Relaxed structures from a DFT study of these cases:
- cleavage on the (112) plane of WSi2 (I4/mmm); C11b structure
- the (112) surface of WSi2 (I4/mmm); C11b structure, cut between atomic planes 0.67 Å apart, with Si outermost on both sides

They can include metastable forms, forms that only their symmetry keeps from distorting, and reference structures, such as a clean host or a free molecule. Many lattices were held, and may come from another functional. Learned potentials proposed many of the starting structures, and made any amorphous part.

A slab (16 Si and 8 W atoms), relaxed in r2SCAN with the first 6 atoms held:
24
Lattice="4.5128 0 0 0 4.5405 0 0 0 27.5" pbc="T T F"
W 4.457 0 12.136
Si 1.057 2.27 12.784
Si 2.202 0 13.45
W 3.315 2.27 14.098
Si 4.428 0 14.746
Si 1.06 2.27 15.412
W 3.321 2.27 6.463
Si 4.383 0 6.886
Si 1.079 2.27 7.486
W 2.205 0 8.226
Si 3.327 2.27 8.889
Si 4.465 0 9.493
W 1.065 2.27 10.178
Si 2.191 0 10.81
Si 3.325 2.27 11.504
W 2.178 0 16.04
Si 3.291 2.27 16.756
Si 4.434 0 17.389
W 1.048 2.27 18.009
Si 2.188 0 18.622
Si 3.261 2.27 19.54
W 4.455 0 19.941
Si 1.039 2.27 20.609
Si 2.243 0 21.108

A slab (16 Si and 8 W atoms), relaxed in r2SCAN with the first 6 atoms held:
24
Lattice="4.5128 0 0 0 4.5405 0 0 0 27.5" pbc="T T F"
Si 3.344 2.27 12.136
W 4.457 0 12.784
Si 1.058 2.27 13.432
Si 2.202 0 14.098
W 3.315 2.27 14.746
Si 4.428 0 15.394
Si 2.682 0 6.126
W 3.284 2.27 6.995
Si 4.48 0 7.611
Si 1.073 2.27 8.102
W 2.213 0 8.881
Si 3.327 2.27 9.506
Si 4.466 0 10.162
W 1.08 2.27 10.826
Si 2.199 0 11.466
Si 1.06 2.27 16.064
W 2.179 0 16.704
Si 3.307 2.27 17.368
Si 4.446 0 18.024
W 1.046 2.27 18.649
Si 2.187 0 19.428
Si 3.293 2.27 19.919
W 4.489 0 20.535
Si 0.578 2.27 21.405
